Relaxed structures from a DFT study of these cases:
- Ge2H6 adsorbed on amorphous SiO2 with 4.1 OH per nm²
- the reaction O-H* + Ge2H6 → O-GeH2(GeH3)* + H2 on amorphous SiO2 with 4.1 OH per nm²
- the reaction O-H* + Ge2H6 → O-GeH3* + GeH4 on amorphous SiO2 with 4.1 OH per nm²

They can include metastable forms and reference structures, such as a clean host or a free molecule. Learned potentials proposed many of the starting structures, and made any amorphous part.

A slab (Ge2H18O60Si29), relaxed in r2SCAN+rVV10 with the first 34 atoms held:
109
Lattice="12.0481 0 0 -0.1842 12.0409 0 0 0 30" pbc="T T F"
H 6.495 8.504 6
H 1.397 2.37 6.221
H 5.891 4.253 6.189
H 11.44 11.547 6.236
O 0.269 11.59 6.618
O 0.771 2.226 6.933
O 8.161 3.645 7.092
H 10.634 4.226 7.212
Si 6.606 3.958 7.436
Si 6.571 8.685 7.449
Si 0.771 0.764 7.654
O 7.192 10.182 7.744
H 2.94 4.14 7.884
Si 9.444 3.98 8.027
O 5.941 2.668 8.148
O 7.549 7.546 8.092
O 5.076 8.57 8.086
O 2.237 0.405 8.21
O 6.488 5.182 8.481
O 9.145 0.083 8.704
O 11.695 0.874 8.784
O 9.067 5.368 8.81
O 3.884 10.753 8.875
O 9.703 2.679 8.951
Si 7.654 6.183 8.968
Si 7.948 10.878 9
Si 3.326 0.06 9.346
Si 10.2 1.178 9.301
Si 4.285 9.267 9.312
O 8.806 9.659 9.647
O 2.968 8.441 9.835
O 6.863 11.426 10.101
O 5.329 9.28 10.562
O 2.308 11.819 10.685
Si 3.013 4.291 9.328
O 3.002 5.887 9.46
O 4.471 1.165 9.661
Si 5.366 2.516 9.67
O 4.384 3.748 9.988
O 1.805 3.577 10.143
O 7.321 6.417 10.536
Si 2.847 7.019 10.569
O 6.528 2.625 10.81
O 10.353 1.097 10.902
Si 9.195 9.472 11.216
O 1.4 6.793 11.272
O 11.73 3.282 11.549
O 10.681 9.993 11.506
O 4.132 7.025 11.572
Si 1.299 3.305 11.659
O 8.998 7.959 11.714
Si 7.106 11.492 11.705
O 9.042 3.182 11.777
Si 10.453 2.366 11.913
Si 4.959 8.398 11.909
O 7.965 0.863 12.034
Si 7.609 2.436 12.01
Si 7.654 7.08 11.966
Si 2.011 0.277 12.143
O 8.178 10.362 12.104
O 1.945 1.911 12.215
O 0.336 11.775 12.376
O 6.404 7.993 12.49
O 1.707 4.574 12.621
Si 1.179 6.118 12.735
O 5.863 11.325 12.726
O 3.966 9.252 12.848
Si 11.427 10.569 12.818
O 7.942 6.049 13.171
O 11.719 6.126 13.349
O 2.767 11.618 13.269
O 10.729 1.831 13.403
O 0.225 9.307 13.372
O 7.129 2.759 13.522
O 1.967 7.167 13.707
O 10.369 11.221 13.888
Si 3.372 10.272 13.957
H 4.754 5.585 14.11
Si 1.176 8.444 14.369
Si 5.953 11.278 14.378
Si 10.309 0.703 14.472
H 8.017 10.418 14.483
Si 8.247 6.46 14.729
O 8.75 0.938 14.808
Si 11.201 6.592 14.839
O 9.712 7.185 14.75
Si 7.387 1.851 14.873
O 2.286 9.49 14.883
O 7.139 10.265 14.855
O 4.576 10.671 14.938
O 6.228 0.729 14.951
H 3.159 2.406 14.954
H 7.047 8.348 15.13
H 1.397 4.04 15.407
O 7.122 7.409 15.365
O 0.161 7.74 15.425
O 8.359 5.111 15.632
Ge 4.375 5.419 15.576
O 11.265 0.96 15.752
Ge 2.813 3.607 15.825
O 11.102 5.308 15.838
H 11.85 4.7 15.902
H 9.271 4.93 15.92
H 7.553 3.699 16.066
H 3.769 6.715 16.098
O 7.309 2.758 16.181
H 5.605 5.075 16.398
H 11.171 0.407 16.53
H 2.711 3.156 17.278

A slab (Ge2H18O60Si29), relaxed in r2SCAN+rVV10 with the first 34 atoms held:
109
Lattice="12.0481 0 0 -0.1842 12.0409 0 0 0 30" pbc="T T F"
H 6.495 8.504 6
H 1.397 2.37 6.221
H 5.891 4.253 6.189
H 11.44 11.547 6.236
O 0.269 11.59 6.618
O 0.771 2.226 6.933
O 8.161 3.645 7.092
H 10.634 4.226 7.212
Si 6.606 3.958 7.436
Si 6.571 8.685 7.449
Si 0.771 0.764 7.654
O 7.192 10.182 7.744
H 2.94 4.14 7.884
Si 9.444 3.98 8.027
O 5.941 2.668 8.148
O 7.549 7.546 8.092
O 5.076 8.57 8.086
O 2.237 0.405 8.21
O 6.488 5.182 8.481
O 9.145 0.083 8.704
O 11.695 0.874 8.784
O 9.067 5.368 8.81
O 3.884 10.753 8.875
O 9.703 2.679 8.951
Si 7.654 6.183 8.968
Si 7.948 10.878 9
Si 3.326 0.06 9.346
Si 10.2 1.178 9.301
Si 4.285 9.267 9.312
O 8.806 9.659 9.647
O 2.968 8.441 9.835
O 6.863 11.426 10.101
O 5.329 9.28 10.562
O 2.308 11.819 10.685
Si 3.012 4.291 9.329
O 3.004 5.887 9.461
O 4.472 1.164 9.661
Si 5.365 2.515 9.669
O 4.382 3.746 9.989
O 1.802 3.582 10.148
O 7.32 6.417 10.536
Si 2.848 7.02 10.57
O 6.531 2.625 10.807
O 10.349 1.093 10.903
Si 9.199 9.471 11.214
O 1.402 6.793 11.274
O 10.688 9.987 11.496
O 11.73 3.27 11.561
O 4.133 7.026 11.573
Si 1.299 3.304 11.665
O 8.999 7.959 11.714
Si 7.108 11.489 11.705
O 9.044 3.177 11.784
Si 10.452 2.354 11.923
Si 4.959 8.4 11.91
O 7.959 0.862 12.043
Si 7.607 2.436 12.009
Si 7.653 7.082 11.965
Si 2.014 0.278 12.143
O 8.184 10.363 12.102
O 1.953 1.913 12.218
O 0.338 11.778 12.371
O 6.405 7.996 12.49
O 1.701 4.575 12.628
Si 1.176 6.121 12.738
O 5.865 11.316 12.727
O 3.965 9.253 12.848
Si 11.433 10.566 12.807
O 7.936 6.051 13.171
O 11.714 6.137 13.345
O 2.769 11.621 13.27
O 10.722 1.813 13.412
O 0.236 9.308 13.359
O 7.12 2.767 13.518
O 1.967 7.166 13.712
O 10.369 11.215 13.868
Si 3.373 10.273 13.958
H 4.76 5.606 14.112
Si 1.178 8.449 14.368
Si 5.954 11.278 14.378
Si 10.297 0.675 14.48
H 8.026 10.429 14.521
Si 8.24 6.469 14.726
O 9.706 7.193 14.746
O 8.747 0.96 14.823
Si 11.196 6.607 14.834
O 6.224 0.733 14.944
Si 7.376 1.86 14.869
O 2.288 9.492 14.884
O 7.139 10.27 14.864
O 4.578 10.671 14.938
H 3.149 2.449 14.968
H 7.048 8.36 15.136
O 7.115 7.418 15.36
O 0.157 7.751 15.421
H 1.404 4.092 15.45
O 8.355 5.12 15.632
Ge 4.389 5.458 15.58
O 11.226 0.754 15.801
Ge 2.826 3.65 15.847
O 11.108 5.321 15.836
H 11.896 4.769 15.929
H 9.265 4.95 15.931
H 7.537 3.713 16.057
H 3.789 6.757 16.098
O 7.3 2.771 16.177
H 5.616 5.108 16.403
H 10.955 1.323 16.523
H 2.735 3.198 17.3

A slab (Ge2H18O60Si29), relaxed in r2SCAN+rVV10 with the first 34 atoms held:
109
Lattice="12.0481 0 0 -0.1842 12.0409 0 0 0 30" pbc="T T F"
H 6.495 8.504 6
H 1.397 2.37 6.221
H 5.891 4.253 6.189
H 11.44 11.547 6.236
O 0.269 11.59 6.618
O 0.771 2.226 6.933
O 8.161 3.645 7.092
H 10.634 4.226 7.212
Si 6.606 3.958 7.436
Si 6.571 8.685 7.449
Si 0.771 0.764 7.654
O 7.192 10.182 7.744
H 2.94 4.14 7.884
Si 9.444 3.98 8.027
O 5.941 2.668 8.148
O 7.549 7.546 8.092
O 5.076 8.57 8.086
O 2.237 0.405 8.21
O 6.488 5.182 8.481
O 9.145 0.083 8.704
O 11.695 0.874 8.784
O 9.067 5.368 8.81
O 3.884 10.753 8.875
O 9.703 2.679 8.951
Si 7.654 6.183 8.968
Si 7.948 10.878 9
Si 3.326 0.06 9.346
Si 10.2 1.178 9.301
Si 4.285 9.267 9.312
O 8.806 9.659 9.647
O 2.968 8.441 9.835
O 6.863 11.426 10.101
O 5.329 9.28 10.562
O 2.308 11.819 10.685
Si 3.011 4.291 9.329
O 3.002 5.887 9.461
O 4.472 1.164 9.661
Si 5.365 2.515 9.669
O 4.381 3.746 9.988
O 1.802 3.58 10.147
O 7.321 6.417 10.536
Si 2.848 7.02 10.57
O 6.53 2.626 10.808
O 10.35 1.093 10.902
Si 9.198 9.472 11.214
O 1.401 6.793 11.274
O 10.688 9.987 11.496
O 11.73 3.27 11.562
O 4.133 7.026 11.572
Si 1.298 3.304 11.665
O 8.998 7.959 11.714
Si 7.107 11.489 11.705
O 9.045 3.177 11.785
Si 10.452 2.354 11.923
Si 4.959 8.399 11.909
O 7.959 0.863 12.041
Si 7.607 2.437 12.01
Si 7.653 7.082 11.965
Si 2.014 0.278 12.143
O 8.184 10.364 12.102
O 1.952 1.912 12.218
O 0.339 11.776 12.372
O 6.405 7.996 12.489
O 1.703 4.574 12.626
Si 1.177 6.12 12.737
O 5.865 11.318 12.727
O 3.965 9.253 12.848
Si 11.433 10.565 12.808
O 7.937 6.05 13.171
O 11.715 6.133 13.346
O 2.77 11.62 13.269
O 10.722 1.812 13.412
O 0.234 9.305 13.36
O 7.12 2.767 13.519
O 1.966 7.165 13.712
O 10.372 11.215 13.871
Si 3.372 10.272 13.958
H 4.73 5.6 14.095
Si 1.177 8.448 14.369
Si 5.953 11.279 14.38
Si 10.297 0.676 14.481
H 8.026 10.434 14.53
Si 8.24 6.468 14.726
O 9.706 7.19 14.747
O 8.744 0.954 14.818
Si 11.196 6.603 14.834
O 6.221 0.734 14.946
Si 7.377 1.858 14.869
O 2.287 9.491 14.884
O 7.137 10.27 14.866
O 4.577 10.67 14.939
H 3.142 2.419 14.957
H 7.046 8.358 15.135
H 1.389 4.052 15.434
O 7.114 7.416 15.36
O 0.157 7.746 15.422
O 8.353 5.12 15.633
Ge 4.372 5.433 15.565
O 11.217 0.768 15.807
Ge 2.813 3.621 15.833
O 11.106 5.315 15.834
H 11.885 4.749 15.915
H 9.264 4.945 15.925
H 7.542 3.71 16.058
H 3.779 6.728 16.104
O 7.311 2.767 16.179
H 5.61 5.074 16.368
H 10.908 1.293 16.545
H 2.725 3.17 17.287

A slab (Ge2H18O60Si29), relaxed in r2SCAN+rVV10 with the first 34 atoms held:
109
Lattice="12.0481 0 0 -0.1842 12.0409 0 0 0 30" pbc="T T F"
H 6.495 8.504 6
H 1.397 2.37 6.221
H 5.891 4.253 6.189
H 11.44 11.547 6.236
O 0.269 11.59 6.618
O 0.771 2.226 6.933
O 8.161 3.645 7.092
H 10.634 4.226 7.212
Si 6.606 3.958 7.436
Si 6.571 8.685 7.449
Si 0.771 0.764 7.654
O 7.192 10.182 7.744
H 2.94 4.14 7.884
Si 9.444 3.98 8.027
O 5.941 2.668 8.148
O 7.549 7.546 8.092
O 5.076 8.57 8.086
O 2.237 0.405 8.21
O 6.488 5.182 8.481
O 9.145 0.083 8.704
O 11.695 0.874 8.784
O 9.067 5.368 8.81
O 3.884 10.753 8.875
O 9.703 2.679 8.951
Si 7.654 6.183 8.968
Si 7.948 10.878 9
Si 3.326 0.06 9.346
Si 10.2 1.178 9.301
Si 4.285 9.267 9.312
O 8.806 9.659 9.647
O 2.968 8.441 9.835
O 6.863 11.426 10.101
O 5.329 9.28 10.562
O 2.308 11.819 10.685
Si 3.012 4.291 9.329
O 3.003 5.887 9.462
O 4.471 1.164 9.66
Si 5.366 2.515 9.669
O 4.383 3.746 9.989
O 1.803 3.579 10.147
O 7.32 6.417 10.536
Si 2.847 7.02 10.57
O 6.531 2.624 10.807
O 10.349 1.092 10.902
Si 9.199 9.471 11.214
O 1.4 6.793 11.273
O 10.687 9.988 11.497
O 11.73 3.27 11.558
O 4.132 7.026 11.573
Si 1.299 3.304 11.664
O 8.999 7.959 11.714
Si 7.107 11.489 11.705
O 9.044 3.176 11.782
Si 10.452 2.355 11.922
Si 4.958 8.399 11.91
O 7.959 0.862 12.046
Si 7.608 2.436 12.01
Si 7.653 7.082 11.965
Si 2.014 0.278 12.144
O 8.183 10.363 12.102
O 1.952 1.913 12.218
O 0.338 11.779 12.371
O 6.405 7.996 12.49
O 1.702 4.575 12.625
Si 1.176 6.12 12.736
O 5.864 11.315 12.725
O 3.965 9.253 12.849
Si 11.43 10.568 12.808
O 7.937 6.051 13.171
O 11.715 6.133 13.346
O 2.769 11.62 13.269
O 10.723 1.815 13.411
O 0.233 9.31 13.362
O 7.121 2.769 13.518
O 1.966 7.167 13.709
O 10.365 11.218 13.867
Si 3.373 10.273 13.959
H 4.787 5.58 14.124
Si 1.177 8.45 14.368
Si 5.955 11.277 14.376
Si 10.299 0.679 14.481
H 8.026 10.421 14.506
Si 8.241 6.468 14.726
O 9.707 7.19 14.747
O 8.752 0.972 14.83
Si 11.197 6.604 14.835
O 6.227 0.732 14.941
Si 7.375 1.864 14.871
O 2.288 9.491 14.884
O 7.141 10.269 14.86
O 4.579 10.671 14.938
H 3.152 2.431 15.042
H 7.047 8.358 15.135
H 1.398 4.087 15.415
O 7.116 7.417 15.361
O 0.158 7.748 15.421
O 8.353 5.119 15.632
Ge 4.387 5.46 15.588
O 11.234 0.752 15.798
O 11.108 5.318 15.838
Ge 2.809 3.665 15.867
H 11.896 4.766 15.929
H 9.261 4.948 15.934
H 7.528 3.714 16.061
H 3.785 6.773 16.068
O 7.284 2.774 16.178
H 5.601 5.123 16.437
H 10.992 1.35 16.506
H 2.673 3.261 17.332

A slab (Ge2H18O60Si29), relaxed in r2SCAN+rVV10 with the first 34 atoms held:
109
Lattice="12.0481 0 0 -0.1842 12.0409 0 0 0 30" pbc="T T F"
H 6.495 8.504 6
H 1.397 2.37 6.221
H 5.891 4.253 6.189
H 11.44 11.547 6.236
O 0.269 11.59 6.618
O 0.771 2.226 6.933
O 8.161 3.645 7.092
H 10.634 4.226 7.212
Si 6.606 3.958 7.436
Si 6.571 8.685 7.449
Si 0.771 0.764 7.654
O 7.192 10.182 7.744
H 2.94 4.14 7.884
Si 9.444 3.98 8.027
O 5.941 2.668 8.148
O 7.549 7.546 8.092
O 5.076 8.57 8.086
O 2.237 0.405 8.21
O 6.488 5.182 8.481
O 9.145 0.083 8.704
O 11.695 0.874 8.784
O 9.067 5.368 8.81
O 3.884 10.753 8.875
O 9.703 2.679 8.951
Si 7.654 6.183 8.968
Si 7.948 10.878 9
Si 3.326 0.06 9.346
Si 10.2 1.178 9.301
Si 4.285 9.267 9.312
O 8.806 9.659 9.647
O 2.968 8.441 9.835
O 6.863 11.426 10.101
O 5.329 9.28 10.562
O 2.308 11.819 10.685
Si 3.014 4.291 9.329
O 3.015 5.887 9.455
O 4.473 1.163 9.661
Si 5.367 2.514 9.67
O 4.382 3.744 9.991
O 1.804 3.585 10.15
O 7.321 6.418 10.535
Si 2.851 7.017 10.565
O 6.531 2.625 10.809
O 10.351 1.093 10.902
Si 9.196 9.473 11.215
O 1.399 6.784 11.255
O 10.683 9.996 11.495
O 11.734 3.266 11.567
O 4.131 7.025 11.574
Si 1.302 3.306 11.667
O 8.999 7.96 11.715
Si 7.105 11.49 11.706
O 9.047 3.177 11.783
Si 10.453 2.353 11.924
Si 4.959 8.398 11.91
O 7.962 0.861 12.039
Si 7.61 2.435 12.01
Si 7.655 7.081 11.965
Si 2.013 0.279 12.142
O 8.178 10.361 12.104
O 1.961 1.916 12.222
O 0.335 11.787 12.369
O 6.404 7.993 12.49
O 1.702 4.579 12.628
Si 1.172 6.124 12.722
O 5.862 11.324 12.727
Si 11.428 10.575 12.806
O 3.968 9.252 12.85
O 7.938 6.046 13.168
O 11.707 6.133 13.323
O 2.763 11.613 13.266
O 10.715 1.813 13.416
O 0.228 9.315 13.359
O 7.128 2.763 13.52
O 1.956 7.176 13.69
O 10.371 11.222 13.872
Si 3.365 10.267 13.959
H 4.569 4.386 14.269
Si 1.166 8.448 14.362
Si 5.943 11.282 14.38
Si 10.288 0.679 14.485
H 8.009 10.421 14.52
Si 8.233 6.455 14.727
O 8.731 0.935 14.817
Si 11.191 6.587 14.818
O 9.7 7.178 14.754
O 6.208 0.739 14.945
Si 7.373 1.854 14.87
O 2.279 9.486 14.883
O 7.123 10.27 14.868
O 4.566 10.676 14.94
H 0.91 3.364 15.093
H 7.012 8.325 15.136
H 2.497 1.517 15.362
O 7.1 7.387 15.366
O 0.146 7.735 15.408
Ge 3.921 4.509 15.642
O 8.347 5.104 15.63
H 11.796 4.597 15.71
O 11.201 0.809 15.814
O 11.117 5.281 15.794
H 3.333 5.906 15.798
Ge 2.148 2.902 15.886
H 9.262 4.924 15.905
H 7.543 3.703 16.064
O 7.322 2.756 16.184
H 10.8 1.156 16.612
H 4.96 4.277 16.726
H 1.701 2.789 17.341

A slab (Ge2H18O60Si29), relaxed in r2SCAN+rVV10 with the first 34 atoms held:
109
Lattice="12.0481 0 0 -0.1842 12.0409 0 0 0 30" pbc="T T F"
H 6.495 8.504 6
H 1.397 2.37 6.221
H 5.891 4.253 6.189
H 11.44 11.547 6.236
O 0.269 11.59 6.618
O 0.771 2.226 6.933
O 8.161 3.645 7.092
H 10.634 4.226 7.212
Si 6.606 3.958 7.436
Si 6.571 8.685 7.449
Si 0.771 0.764 7.654
O 7.192 10.182 7.744
H 2.94 4.14 7.884
Si 9.444 3.98 8.027
O 5.941 2.668 8.148
O 7.549 7.546 8.092
O 5.076 8.57 8.086
O 2.237 0.405 8.21
O 6.488 5.182 8.481
O 9.145 0.083 8.704
O 11.695 0.874 8.784
O 9.067 5.368 8.81
O 3.884 10.753 8.875
O 9.703 2.679 8.951
Si 7.654 6.183 8.968
Si 7.948 10.878 9
Si 3.326 0.06 9.346
Si 10.2 1.178 9.301
Si 4.285 9.267 9.312
O 8.806 9.659 9.647
O 2.968 8.441 9.835
O 6.863 11.426 10.101
O 5.329 9.28 10.562
O 2.308 11.819 10.685
Si 3.012 4.291 9.329
O 3.004 5.887 9.46
O 4.472 1.164 9.66
Si 5.366 2.515 9.669
O 4.382 3.746 9.989
O 1.803 3.582 10.148
O 7.32 6.417 10.536
Si 2.848 7.019 10.569
O 6.531 2.625 10.807
O 10.348 1.092 10.902
Si 9.198 9.472 11.215
O 1.401 6.792 11.272
O 10.686 9.988 11.498
O 11.73 3.269 11.559
O 4.133 7.026 11.572
Si 1.299 3.304 11.665
O 8.998 7.959 11.714
Si 7.107 11.489 11.705
O 9.045 3.176 11.783
Si 10.452 2.354 11.922
Si 4.958 8.399 11.909
O 7.958 0.862 12.044
Si 7.607 2.437 12.01
Si 7.653 7.082 11.965
Si 2.014 0.278 12.144
O 8.183 10.363 12.102
O 1.953 1.913 12.218
O 0.338 11.778 12.371
O 6.404 7.995 12.49
O 1.701 4.575 12.627
Si 1.175 6.12 12.735
O 5.864 11.316 12.726
O 3.965 9.252 12.849
Si 11.431 10.569 12.809
O 7.936 6.05 13.17
O 11.712 6.136 13.342
O 2.769 11.618 13.269
O 10.722 1.814 13.412
O 0.232 9.309 13.362
O 7.12 2.769 13.518
O 1.964 7.167 13.708
O 10.368 11.22 13.87
Si 3.372 10.271 13.959
H 4.798 5.568 14.141
Si 1.175 8.449 14.368
Si 5.953 11.278 14.378
Si 10.297 0.68 14.483
H 8.026 10.428 14.519
Si 8.239 6.468 14.726
O 9.704 7.19 14.746
O 8.747 0.966 14.826
Si 11.194 6.603 14.832
O 6.223 0.733 14.942
Si 7.374 1.862 14.87
O 2.287 9.49 14.884
O 7.139 10.27 14.863
O 4.577 10.67 14.938
H 3.132 2.435 15.029
H 7.043 8.357 15.133
H 1.392 4.099 15.438
O 7.113 7.416 15.36
O 0.156 7.746 15.421
O 8.351 5.119 15.632
Ge 4.388 5.451 15.603
O 11.225 0.767 15.804
O 11.104 5.313 15.829
Ge 2.804 3.66 15.873
H 11.89 4.756 15.916
H 9.262 4.945 15.926
H 7.529 3.714 16.06
H 3.782 6.764 16.077
O 7.29 2.772 16.178
H 10.933 1.307 16.539
H 5.599 5.119 16.459
H 2.673 3.234 17.333

A slab (Ge2H16O60Si29), relaxed in r2SCAN+rVV10 with the first 34 atoms held:
107
Lattice="12.0481 0 0 -0.1842 12.0409 0 0 0 30" pbc="T T F"
H 6.495 8.504 6
H 1.397 2.37 6.221
H 5.891 4.253 6.189
H 11.44 11.547 6.236
O 0.269 11.59 6.618
O 0.771 2.226 6.933
O 8.161 3.645 7.092
H 10.634 4.226 7.212
Si 6.606 3.958 7.436
Si 6.571 8.685 7.449
Si 0.771 0.764 7.654
O 7.192 10.182 7.744
H 2.94 4.14 7.884
Si 9.444 3.98 8.027
O 5.941 2.668 8.148
O 7.549 7.546 8.092
O 5.076 8.57 8.086
O 2.237 0.405 8.21
O 6.488 5.182 8.481
O 9.145 0.083 8.704
O 11.695 0.874 8.784
O 9.067 5.368 8.81
O 3.884 10.753 8.875
O 9.703 2.679 8.951
Si 7.654 6.183 8.968
Si 7.948 10.878 9
Si 3.326 0.06 9.346
Si 10.2 1.178 9.301
Si 4.285 9.267 9.312
O 8.806 9.659 9.647
O 2.968 8.441 9.835
O 6.863 11.426 10.101
O 5.329 9.28 10.562
O 2.308 11.819 10.685
Si 3.017 4.293 9.33
O 3.017 5.889 9.455
O 4.472 1.164 9.661
Si 5.368 2.514 9.67
O 4.386 3.745 9.989
O 1.809 3.59 10.155
O 7.32 6.418 10.535
Si 2.852 7.018 10.567
O 6.533 2.622 10.808
O 10.356 1.097 10.902
Si 9.196 9.469 11.214
O 1.405 6.783 11.265
O 10.684 9.99 11.493
O 11.733 3.278 11.557
O 4.134 7.027 11.575
Si 1.301 3.31 11.67
O 8.999 7.957 11.713
Si 7.108 11.491 11.704
O 9.046 3.179 11.783
Si 10.456 2.362 11.919
Si 4.961 8.399 11.91
O 7.971 0.86 12.03
Si 7.612 2.432 12.01
Si 7.655 7.079 11.966
Si 2.01 0.279 12.142
O 8.178 10.358 12.103
O 1.948 1.913 12.221
O 0.334 11.779 12.373
O 6.406 7.994 12.491
O 1.7 4.575 12.639
Si 1.177 6.122 12.733
O 5.866 11.328 12.728
O 3.969 9.256 12.848
Si 11.427 10.567 12.805
O 7.941 6.044 13.167
O 11.716 6.146 13.338
O 2.764 11.62 13.268
O 10.732 1.822 13.409
O 0.229 9.31 13.361
O 7.128 2.752 13.52
O 1.969 7.176 13.698
O 10.359 11.208 13.869
Si 3.372 10.275 13.956
Si 1.175 8.449 14.361
H 8.002 10.381 14.45
Si 5.954 11.278 14.38
Si 10.3 0.684 14.464
Si 8.258 6.451 14.724
O 9.714 7.194 14.734
O 8.745 0.93 14.802
Si 11.202 6.591 14.84
Si 7.386 1.849 14.874
O 2.284 9.494 14.881
O 7.134 10.258 14.853
O 4.573 10.676 14.939
O 6.228 0.727 14.96
H 7.025 8.307 15.141
H 0.778 3.343 15.181
O 7.124 7.373 15.379
O 0.164 7.748 15.423
O 8.404 5.096 15.616
O 11.25 0.905 15.758
O 11.16 5.314 15.824
H 9.324 4.946 15.9
H 7.588 3.695 16.062
H 3.003 6.209 16.142
O 7.323 2.761 16.18
Ge 0.433 4.195 16.397
H 11.157 0.31 16.503
Ge 2.252 5.517 17.266
H 11.757 3.377 17.457
H 3.187 4.567 18.002
H 1.689 6.544 18.237

A slab (Ge2H16O60Si29), relaxed in r2SCAN+rVV10 with the first 34 atoms held:
107
Lattice="12.0481 0 0 -0.1842 12.0409 0 0 0 30" pbc="T T F"
H 6.495 8.504 6
H 1.397 2.37 6.221
H 5.891 4.253 6.189
H 11.44 11.547 6.236
O 0.269 11.59 6.618
O 0.771 2.226 6.933
O 8.161 3.645 7.092
H 10.634 4.226 7.212
Si 6.606 3.958 7.436
Si 6.571 8.685 7.449
Si 0.771 0.764 7.654
O 7.192 10.182 7.744
H 2.94 4.14 7.884
Si 9.444 3.98 8.027
O 5.941 2.668 8.148
O 7.549 7.546 8.092
O 5.076 8.57 8.086
O 2.237 0.405 8.21
O 6.488 5.182 8.481
O 9.145 0.083 8.704
O 11.695 0.874 8.784
O 9.067 5.368 8.81
O 3.884 10.753 8.875
O 9.703 2.679 8.951
Si 7.654 6.183 8.968
Si 7.948 10.878 9
Si 3.326 0.06 9.346
Si 10.2 1.178 9.301
Si 4.285 9.267 9.312
O 8.806 9.659 9.647
O 2.968 8.441 9.835
O 6.863 11.426 10.101
O 5.329 9.28 10.562
O 2.308 11.819 10.685
Si 3.017 4.293 9.329
O 3.016 5.889 9.456
O 4.472 1.164 9.66
Si 5.368 2.514 9.67
O 4.385 3.746 9.989
O 1.808 3.59 10.154
O 7.319 6.418 10.535
Si 2.852 7.018 10.567
O 6.532 2.623 10.809
O 10.354 1.096 10.902
Si 9.195 9.469 11.214
O 1.405 6.785 11.266
O 10.683 9.99 11.495
O 11.732 3.277 11.555
O 4.134 7.027 11.575
Si 1.3 3.31 11.669
O 8.999 7.957 11.713
Si 7.108 11.491 11.705
O 9.046 3.179 11.781
Si 10.455 2.362 11.918
Si 4.961 8.399 11.91
O 7.969 0.861 12.032
Si 7.612 2.433 12.01
Si 7.654 7.079 11.965
Si 2.009 0.28 12.141
O 8.178 10.359 12.103
O 1.948 1.914 12.221
O 0.332 11.781 12.369
O 6.406 7.994 12.492
O 1.698 4.575 12.639
Si 1.175 6.122 12.733
O 5.866 11.327 12.728
O 3.968 9.256 12.848
Si 11.428 10.568 12.805
O 7.939 6.043 13.166
O 11.714 6.149 13.336
O 2.76 11.619 13.269
O 10.73 1.823 13.408
O 0.233 9.312 13.359
O 7.131 2.753 13.521
O 1.967 7.173 13.702
O 10.362 11.21 13.872
Si 3.37 10.274 13.956
Si 1.175 8.449 14.361
Si 5.952 11.278 14.38
Si 10.301 0.686 14.465
H 8.004 10.388 14.467
Si 8.255 6.448 14.723
O 9.711 7.194 14.733
O 8.745 0.926 14.804
Si 11.199 6.593 14.838
Si 7.387 1.848 14.874
O 2.285 9.492 14.883
O 7.13 10.257 14.856
O 4.571 10.677 14.938
O 6.228 0.728 14.958
H 7.019 8.302 15.139
H 0.838 3.382 15.217
O 7.121 7.369 15.38
O 0.159 7.752 15.422
O 8.403 5.094 15.615
O 11.252 0.915 15.757
O 11.161 5.316 15.822
H 9.324 4.943 15.896
H 7.588 3.693 16.064
O 7.326 2.758 16.181
H 2.948 6.336 16.241
Ge 0.446 4.227 16.425
H 11.142 0.341 16.517
Ge 2.213 5.588 17.34
H 11.764 3.391 17.467
H 3.177 4.656 18.061
H 1.608 6.569 18.333

A slab (GeH14O60Si29), relaxed in r2SCAN+rVV10 with the first 34 atoms held:
104
Lattice="12.0481 0 0 -0.1842 12.0409 0 0 0 30" pbc="T T F"
H 6.495 8.504 6
H 1.397 2.37 6.221
H 5.891 4.253 6.189
H 11.44 11.547 6.236
O 0.269 11.59 6.618
O 0.771 2.226 6.933
O 8.161 3.645 7.092
H 10.634 4.226 7.212
Si 6.606 3.958 7.436
Si 6.571 8.685 7.449
Si 0.771 0.764 7.654
O 7.192 10.182 7.744
H 2.94 4.14 7.884
Si 9.444 3.98 8.027
O 5.941 2.668 8.148
O 7.549 7.546 8.092
O 5.076 8.57 8.086
O 2.237 0.405 8.21
O 6.488 5.182 8.481
O 9.145 0.083 8.704
O 11.695 0.874 8.784
O 9.067 5.368 8.81
O 3.884 10.753 8.875
O 9.703 2.679 8.951
Si 7.654 6.183 8.968
Si 7.948 10.878 9
Si 3.326 0.06 9.346
Si 10.2 1.178 9.301
Si 4.285 9.267 9.312
O 8.806 9.659 9.647
O 2.968 8.441 9.835
O 6.863 11.426 10.101
O 5.329 9.28 10.562
O 2.308 11.819 10.685
Si 3.015 4.294 9.329
O 3.014 5.891 9.453
O 4.47 1.165 9.661
Si 5.367 2.515 9.67
O 4.384 3.747 9.988
O 1.808 3.596 10.16
O 7.325 6.419 10.537
Si 2.855 7.018 10.567
O 6.53 2.627 10.807
O 10.351 1.092 10.902
Si 9.198 9.475 11.215
O 1.41 6.78 11.273
O 10.684 9.998 11.502
O 11.73 3.27 11.554
O 4.138 7.025 11.572
Si 1.297 3.307 11.672
O 9.004 7.961 11.714
Si 7.107 11.492 11.705
O 9.044 3.18 11.776
Si 10.45 2.357 11.92
Si 4.964 8.397 11.908
O 7.961 0.865 12.034
Si 7.608 2.438 12.009
Si 7.66 7.083 11.966
Si 2.014 0.28 12.142
O 8.182 10.365 12.103
O 1.952 1.914 12.222
O 0.34 11.783 12.383
O 6.41 7.997 12.488
O 1.687 4.568 12.653
Si 1.179 6.12 12.74
O 5.865 11.32 12.727
O 3.967 9.25 12.846
Si 11.425 10.575 12.815
O 7.945 6.055 13.173
O 11.714 6.144 13.344
O 2.771 11.619 13.266
O 10.722 1.824 13.41
O 0.23 9.315 13.366
O 7.124 2.767 13.517
O 1.966 7.171 13.71
O 10.376 11.224 13.891
Si 3.378 10.272 13.952
Si 1.176 8.451 14.364
Si 5.956 11.284 14.38
Si 10.303 0.701 14.498
H 8.03 10.454 14.547
Si 8.236 6.47 14.732
O 8.74 0.951 14.802
Si 11.196 6.607 14.833
O 9.706 7.19 14.759
O 6.22 0.738 14.944
Si 7.379 1.862 14.872
O 2.289 9.494 14.882
O 7.138 10.274 14.867
O 4.578 10.672 14.937
H 7.039 8.357 15.13
O 7.113 7.418 15.362
O 0.159 7.751 15.423
O 8.338 5.122 15.637
O 11.172 0.896 15.826
O 11.109 5.318 15.832
H 1.713 0.3 15.876
H 11.845 4.71 15.918
H 9.242 4.932 15.936
H 7.524 3.711 16.066
O 7.294 2.768 16.179
H -0.12 10.524 16.488
Ge 0.241 11.998 16.614
H 0.431 0.439 18.052
